Relaxed point defects in SrWO4 (I41/a)

Each is one defect in a periodic cell, named by the atoms that it adds and removes. Nearby atoms may have rearranged, and its site needn't be the most stable one. Unless it was free, the lattice is the bulk crystal's, which may come from another functional.

Co in place of one Sr atom (CoO40Sr9W10, charge +2, atomic moments summing to 2.9 μB), loosely relaxed in r2SCAN:
60
Lattice="-8.1479 -2.716 5.9669 -8.1479 -2.716 -5.9669 2.716 -8.1479 5.9669" pbc="T T T"
O -6.324 -2.514 -3.573
O -7.187 -5.077 -2.65
Sr -5.537 -6.83 -1.475
W -8.129 -4.029 -1.488
O -6.896 -8.71 -0.516
O -9.367 -4.932 -0.538
O -6.864 -3.232 -0.497
O -3.865 -5.111 -0.372
O -3.974 -7.734 0.485
O -6.885 -5.936 0.482
O -4.003 -2.177 0.521
O -1.487 -0.657 0.486
O -9.396 -7.594 0.59
O -12.394 -6.137 0.601
W -2.683 -6.668 1.38
Sr -10.866 -9.562 1.484
Co -4.3 -9.28 1.474
W -8.136 -6.713 1.5
Sr -10.824 -4.075 1.51
Sr -5.491 -3.966 1.494
W -2.725 -1.373 1.512
W -13.641 -6.826 1.656
O -1.977 -7.923 2.416
O -3.534 -5.49 2.39
O -8.945 -5.431 2.44
O -8.971 -10.97 2.498
O -12.821 -8.186 2.459
O -1.965 -2.661 2.517
O -7.424 -2.603 2.61
O -7.236 -7.765 2.677
O -4.757 -8.371 2.894
O -10.101 -8.087 3.463
O -11.889 -5.717 3.493
O -0.794 -5.465 3.485
O -6.229 -5.379 3.507
O -11.647 -10.959 3.602
O -6.23 -10.917 3.569
O -4.795 -2.657 3.702
W -5.616 -6.961 4.024
Sr -8.114 -9.528 4.396
W -10.921 -6.885 4.487
W -0.019 -6.756 4.481
Sr -2.726 -4.136 4.484
Sr -8.229 -4.033 4.531
W -10.897 -12.179 4.635
Sr -2.703 -9.416 4.585
O -4.14 -6.528 4.896
O -6.658 -7.576 5.307
O -9.634 -6.035 5.372
O -9.559 -11.416 5.514
O -1.3 -7.524 5.476
O -12.176 -12.862 5.856
O -9.485 -8.666 6.447
O -6.712 -10.292 6.486
O -6.655 -4.819 6.514
O -4.132 -8.794 6.573
W -5.465 -9.517 7.514
Sr -8.133 -6.736 7.456
O -6.237 -8.188 8.435
O -7.436 -10.779 9.449

Co in place of one Sr atom (CoO40Sr9W10, charge +3, atomic moments summing to 3.6 μB), loosely relaxed in HSE06:
60
Lattice="-8.1479 -2.716 5.9669 -8.1479 -2.716 -5.9669 2.716 -8.1479 5.9669" pbc="T T T"
O -6.18 -2.501 -3.631
O -7.369 -5.261 -2.555
Sr -5.56 -6.799 -1.538
W -8.185 -4.076 -1.487
O -9.476 -4.897 -0.551
O -6.865 -3.375 -0.494
O -6.765 -8.94 -0.26
O -3.725 -5.205 -0.318
O -4.131 -7.656 0.38
O -12.281 -6.189 0.501
O -6.875 -6.089 0.54
O -4.032 -2.212 0.527
O -9.263 -7.734 0.672
W -2.818 -6.535 1.209
Co -4.061 -9.144 1.404
W -2.776 -1.289 1.392
Sr -10.993 -9.515 1.482
W -13.615 -6.741 1.52
Sr -10.85 -4.104 1.451
Sr -5.551 -3.968 1.538
W -8.087 -6.8 1.618
O -2.392 -8.016 2.19
O -9.008 -10.96 2.431
O -8.923 -5.463 2.43
O -3.44 -5.382 2.372
O -1.898 -2.484 2.363
O -12.901 -8.038 2.498
O -7.467 -2.589 2.62
O -7.126 -7.814 2.81
O -4.752 -8.235 2.989
O -11.665 -10.925 3.52
O -6.163 -10.915 3.537
O -9.995 -8.02 3.476
O -6.263 -5.359 3.535
O -11.748 -5.694 3.6
O -4.743 -2.627 3.601
O -0.565 -5.552 3.841
W -5.632 -6.888 4.153
Sr -8.051 -9.567 4.418
W -10.869 -12.151 4.518
W -10.816 -6.874 4.544
Sr -2.672 -4.096 4.46
Sr -8.198 -4.014 4.526
Sr -2.789 -9.585 4.567
W -0.055 -6.995 4.712
O -4.155 -6.392 4.98
O -9.561 -11.381 5.42
O -6.657 -7.531 5.425
O -9.565 -5.999 5.44
O -1.52 -7.643 5.469
O -12.05 -12.839 5.777
O 0.976 -8.518 6.165
O -6.721 -10.303 6.504
O -4.157 -8.827 6.525
O -9.422 -8.712 6.528
O -6.692 -4.781 6.479
W -5.474 -9.511 7.501
Sr -8.084 -6.748 7.473
O -6.223 -8.184 8.421
O -7.629 -10.847 9.457

Co in place of one Sr atom (CoO40Sr9W10, charge +2, atomic moments summing to 2.9 μB), relaxed in HSE06:
60
Lattice="-8.1479 -2.716 5.9669 -8.1479 -2.716 -5.9669 2.716 -8.1479 5.9669" pbc="T T T"
O -6.294 -2.492 -3.592
O -7.192 -5.072 -2.653
Sr -5.543 -6.827 -1.479
W -8.125 -4.023 -1.496
O -9.362 -4.918 -0.553
O -6.884 -8.729 -0.515
O -6.863 -3.237 -0.504
O -3.863 -5.113 -0.374
O -3.99 -7.736 0.499
O -6.885 -5.948 0.488
O -4.001 -2.172 0.529
O -1.485 -0.667 0.494
O -9.389 -7.588 0.596
O -12.388 -6.159 0.601
W -2.688 -6.665 1.376
Sr -10.865 -9.561 1.489
Co -4.302 -9.272 1.483
W -8.134 -6.713 1.503
Sr -10.815 -4.07 1.509
Sr -5.494 -3.964 1.492
W -2.723 -1.376 1.514
W -13.643 -6.824 1.645
O -12.834 -8.18 2.448
O -1.996 -7.917 2.407
O -3.508 -5.477 2.383
O -8.941 -5.429 2.429
O -8.963 -10.975 2.497
O -1.971 -2.661 2.511
O -7.434 -2.595 2.606
O -7.246 -7.768 2.672
O -4.768 -8.378 2.871
O -10.107 -8.089 3.47
O -11.875 -5.721 3.506
O -0.772 -5.459 3.508
O -6.225 -5.389 3.502
O -11.641 -10.957 3.617
O -6.225 -10.916 3.568
O -4.815 -2.65 3.714
W -5.621 -6.964 4.016
Sr -8.113 -9.534 4.391
W -10.92 -6.893 4.491
W -0.014 -6.757 4.491
Sr -2.713 -4.126 4.481
Sr -8.242 -4.038 4.526
W -10.908 -12.178 4.647
Sr -2.689 -9.421 4.598
O -4.152 -6.541 4.882
O -6.663 -7.57 5.291
O -9.637 -6.046 5.371
O -9.569 -11.429 5.518
O -1.299 -7.518 5.478
O -12.189 -12.851 5.87
O -6.709 -10.282 6.494
O -9.482 -8.678 6.457
O -6.652 -4.817 6.509
O -4.135 -8.794 6.573
W -5.464 -9.51 7.514
Sr -8.135 -6.739 7.46
O -6.233 -8.188 8.431
O -7.449 -10.778 9.457

Co in place of one Sr atom (CoO40Sr9W10, charge +1, atomic moments summing to 1.9 μB), loosely relaxed in HSE06:
60
Lattice="-8.1479 -2.716 5.9669 -8.1479 -2.716 -5.9669 2.716 -8.1479 5.9669" pbc="T T T"
O -6.297 -2.541 -3.565
O -7.306 -5.193 -2.588
Sr -5.532 -6.808 -1.471
W -8.162 -4.068 -1.47
O -6.903 -8.718 -0.525
O -9.408 -4.928 -0.502
O -6.881 -3.267 -0.508
O -3.925 -5.004 -0.425
O -3.968 -7.706 0.514
O -6.89 -5.962 0.482
O -4.014 -2.163 0.519
O -1.493 -0.678 0.465
O -9.417 -7.592 0.589
O -12.376 -6.126 0.551
W -2.671 -6.72 1.435
Sr -10.892 -9.537 1.472
Co -4.322 -9.258 1.477
W -8.145 -6.729 1.5
Sr -10.811 -4.082 1.518
Sr -5.484 -3.994 1.479
W -2.736 -1.367 1.496
W -13.66 -6.762 1.586
O -3.493 -5.499 2.404
O -8.933 -5.442 2.449
O -8.97 -10.955 2.468
O -12.871 -8.069 2.49
O -1.928 -7.958 2.453
O -2.004 -2.666 2.492
O -7.298 -7.812 2.638
O -7.423 -2.604 2.581
O -4.683 -8.315 3.027
O -6.189 -5.447 3.446
O -10.138 -8.09 3.469
O -11.779 -5.619 3.494
O -0.78 -5.482 3.485
O -6.261 -10.981 3.561
O -11.649 -10.945 3.612
O -4.813 -2.641 3.692
W -5.507 -6.961 4.075
Sr -8.104 -9.516 4.373
W -10.912 -6.851 4.477
W -0.017 -6.77 4.479
Sr -8.201 -4.057 4.513
Sr -2.723 -4.125 4.483
W -10.901 -12.17 4.636
Sr -2.715 -9.457 4.559
O -4.143 -6.392 5.039
O -6.624 -7.604 5.281
O -9.607 -6.065 5.39
O -9.56 -11.423 5.512
O -1.3 -7.536 5.462
O -12.154 -12.861 5.839
O -6.711 -10.285 6.486
O -9.524 -8.705 6.452
O -6.682 -4.821 6.497
O -4.133 -8.798 6.553
Sr -8.142 -6.751 7.447
W -5.457 -9.516 7.497
O -6.212 -8.183 8.414
O -7.406 -10.768 9.45

Co in place of one Sr atom (CoO40Sr9W10, atomic moments summing to 2.9 μB), loosely relaxed in HSE06:
60
Lattice="-8.1479 -2.716 5.9669 -8.1479 -2.716 -5.9669 2.716 -8.1479 5.9669" pbc="T T T"
O -6.245 -2.64 -3.558
O -7.358 -5.306 -2.519
Sr -5.479 -6.813 -1.458
W -8.16 -4.085 -1.48
O -6.896 -8.723 -0.514
O -9.426 -4.889 -0.497
O -3.967 -4.895 -0.47
O -6.875 -3.29 -0.519
O -3.957 -7.628 0.516
O -12.335 -6.091 0.511
O -6.881 -5.984 0.493
O -4.009 -2.136 0.517
O -1.486 -0.649 0.466
O -9.433 -7.578 0.555
Sr -10.89 -9.52 1.475
Co -4.567 -9.307 1.506
W -13.627 -6.758 1.528
W -2.681 -6.77 1.477
W -8.157 -6.743 1.496
Sr -10.84 -4.078 1.504
Sr -5.457 -4.032 1.481
W -2.726 -1.356 1.495
O -3.491 -5.519 2.444
O -8.952 -10.944 2.473
O -12.866 -8.044 2.491
O -1.944 -8.04 2.478
O -8.935 -5.453 2.454
O -1.986 -2.66 2.476
O -7.41 -2.616 2.526
O -7.373 -7.882 2.601
O -4.713 -8.211 3.223
O -6.227 -10.996 3.509
O -10.142 -8.09 3.478
O -11.694 -5.553 3.485
O -6.192 -5.47 3.453
O -0.78 -5.515 3.479
O -11.646 -10.944 3.551
O -4.766 -2.653 3.597
W -5.465 -6.889 4.246
Sr -8.107 -9.519 4.394
Sr -2.719 -9.489 4.514
W -10.886 -6.815 4.469
W -0.008 -6.782 4.487
Sr -2.723 -4.104 4.473
Sr -8.165 -4.038 4.511
W -10.897 -12.2 4.562
O -4.146 -6.232 5.231
O -6.659 -7.581 5.361
O -9.582 -6.058 5.412
O -9.572 -11.454 5.481
O -1.295 -7.549 5.463
O -12.167 -12.894 5.657
O -6.712 -10.278 6.473
O -4.139 -8.782 6.507
O -9.547 -8.74 6.469
O -6.703 -4.824 6.487
Sr -8.142 -6.772 7.444
W -5.447 -9.51 7.471
O -6.201 -8.198 8.416
O -7.389 -10.771 9.457

Co in place of one Sr atom (CoO40Sr9W10, charge -1, atomic moments summing to 2 μB), relaxed in HSE06:
60
Lattice="-8.1479 -2.716 5.9669 -8.1479 -2.716 -5.9669 2.716 -8.1479 5.9669" pbc="T T T"
O -6.196 -2.694 -3.526
O -7.38 -5.343 -2.495
Sr -5.478 -6.845 -1.458
W -8.161 -4.112 -1.454
O -6.974 -8.725 -0.577
O -9.432 -4.908 -0.468
O -4.025 -4.851 -0.51
O -6.878 -3.301 -0.502
O -1.534 -0.691 0.435
O -3.963 -7.568 0.464
O -12.322 -6.071 0.503
O -6.887 -6.005 0.49
O -4.039 -2.143 0.514
O -9.476 -7.562 0.563
Sr -10.879 -9.513 1.473
Co -4.361 -9.22 1.515
W -13.618 -6.765 1.506
W -2.705 -6.839 1.534
W -8.18 -6.747 1.493
Sr -10.856 -4.075 1.503
Sr -5.45 -4.075 1.482
W -2.751 -1.375 1.494
O -8.951 -10.943 2.471
O -12.864 -8.043 2.493
O -8.936 -5.451 2.466
O -3.498 -5.541 2.461
O -1.986 -2.675 2.463
O -7.383 -2.617 2.497
O -1.823 -8.008 2.587
O -7.441 -7.91 2.585
O -4.676 -8.087 3.35
O -6.249 -11.033 3.549
O -11.639 -10.943 3.5
O -10.158 -8.111 3.49
O -11.653 -5.527 3.481
O -6.197 -5.462 3.482
O -0.8 -5.477 3.458
O -4.693 -2.65 3.512
Sr -8.101 -9.514 4.401
W -5.447 -6.822 4.363
W -0.054 -6.8 4.417
W -10.852 -12.208 4.484
Sr -2.737 -9.501 4.482
W -10.898 -6.817 4.463
Sr -2.724 -4.099 4.473
Sr -8.167 -4.013 4.516
O -6.687 -7.57 5.406
O -1.321 -7.553 5.436
O -9.592 -6.089 5.429
O -4.157 -6.111 5.366
O -12.107 -12.93 5.527
O -9.551 -11.463 5.453
O -6.709 -10.282 6.47
O -9.598 -8.793 6.498
O -4.155 -8.763 6.478
O -6.729 -4.828 6.487
Sr -8.165 -6.786 7.445
W -5.44 -9.511 7.458
O -6.2 -8.206 8.408
O -7.351 -10.772 9.421

Co in place of one Sr atom (CoO40Sr9W10, charge -2, atomic moments summing to 1.1 μB), loosely relaxed in HSE06:
60
Lattice="-8.1479 -2.716 5.9669 -8.1479 -2.716 -5.9669 2.716 -8.1479 5.9669" pbc="T T T"
O -5.905 -2.396 -3.7
Co -7.651 -2.76 -3.54
O -7.428 -5.69 -2.271
W -8.104 -4.188 -1.583
Sr -5.417 -6.882 -1.372
O -7.002 -8.7 -0.601
O -9.481 -4.798 -0.566
O -6.871 -3.358 -0.591
O -4.011 -4.775 -0.479
O -9.438 -7.513 0.548
O -3.823 -7.485 0.462
O -12.296 -6.059 0.453
O -1.503 -0.615 0.529
O -6.815 -6.024 0.59
O -3.966 -2.074 0.555
W -13.66 -6.714 1.423
Sr -10.879 -9.46 1.493
W -8.155 -6.74 1.533
W -2.655 -6.73 1.528
Sr -10.898 -4.083 1.459
Sr -5.432 -4.062 1.498
W -2.717 -1.325 1.59
O -9.018 -10.895 2.499
O -1.871 -7.994 2.532
O -12.97 -7.931 2.515
O -3.503 -5.453 2.457
O -8.931 -5.421 2.461
O -1.93 -2.688 2.46
O -7.38 -2.635 2.459
O -7.488 -7.937 2.629
O -6.473 -11.116 3.416
O -0.845 -5.527 3.39
O -4.588 -2.577 3.406
O -11.66 -10.921 3.474
O -10.194 -8.055 3.489
O -11.603 -5.443 3.542
O -6.202 -5.447 3.522
O -4.648 -7.972 3.556
W -10.81 -12.189 4.418
W -0.071 -6.791 4.398
Sr -8.122 -9.491 4.453
Sr -2.721 -9.439 4.472
W -10.874 -6.754 4.498
W -5.448 -6.734 4.517
Sr -2.69 -4.055 4.467
Sr -8.177 -3.997 4.512
O -12.028 -13.034 5.364
O -9.545 -11.438 5.43
O -1.344 -7.509 5.431
O -9.538 -6.041 5.433
O -6.686 -7.579 5.503
O -4.14 -6 5.495
O -6.689 -4.894 6.355
O -6.713 -10.257 6.483
O -9.529 -8.691 6.488
O -4.142 -8.75 6.487
W -5.437 -9.498 7.461
Sr -8.119 -6.76 7.459
O -6.191 -8.227 8.454
O -7.379 -10.793 9.435

Co in place of one Sr atom (CoO40Sr9W10, charge -3), loosely relaxed in HSE06:
60
Lattice="-8.1479 -2.716 5.9669 -8.1479 -2.716 -5.9669 2.716 -8.1479 5.9669" pbc="T T T"
O -5.837 -2.375 -3.686
Co -7.538 -2.897 -3.409
O -9.224 -3.092 -2.7
O -7.435 -5.761 -2.202
W -8.03 -4.181 -1.605
Sr -5.414 -6.885 -1.37
O -7.028 -8.704 -0.62
O -9.517 -4.722 -0.617
O -3.991 -4.767 -0.466
O -6.859 -3.374 -0.486
O -12.334 -6.02 0.444
O -1.595 -0.622 0.425
O -9.435 -7.501 0.543
O -3.817 -7.463 0.468
O -6.778 -6.05 0.619
O -4 -2.046 0.596
W -13.693 -6.717 1.444
Sr -10.912 -4.106 1.423
Sr -10.883 -9.451 1.49
W -8.147 -6.739 1.533
W -2.64 -6.713 1.53
Sr -5.418 -4.048 1.508
W -2.706 -1.311 1.599
O -1.967 -2.757 2.378
O -9.042 -10.88 2.494
O -1.87 -7.985 2.531
O -12.967 -7.94 2.525
O -8.918 -5.414 2.455
O -3.494 -5.444 2.464
O -7.379 -2.625 2.469
O -7.501 -7.944 2.632
O -0.854 -5.539 3.369
O -4.6 -2.568 3.433
O -11.667 -10.913 3.469
O -10.18 -8.069 3.488
O -6.208 -5.432 3.533
O -4.653 -7.928 3.58
O -11.562 -5.439 3.562
W -10.825 -12.173 4.43
Sr -8.071 -9.548 4.422
W -0.092 -6.807 4.38
Sr -2.758 -9.486 4.469
W -10.849 -6.765 4.501
W -5.449 -6.7 4.549
Sr -8.185 -3.987 4.516
Sr -2.668 -3.995 4.482
O -12.07 -12.995 5.36
O -9.57 -11.398 5.438
O -1.383 -7.502 5.403
O -9.503 -6.056 5.421
O -6.68 -7.583 5.516
O -4.127 -5.968 5.507
O -6.692 -4.904 6.326
O -6.722 -10.247 6.483
O -9.514 -8.681 6.482
O -4.149 -8.73 6.489
W -5.436 -9.5 7.455
Sr -8.106 -6.738 7.472
O -6.188 -8.235 8.456
O -7.388 -10.797 9.41
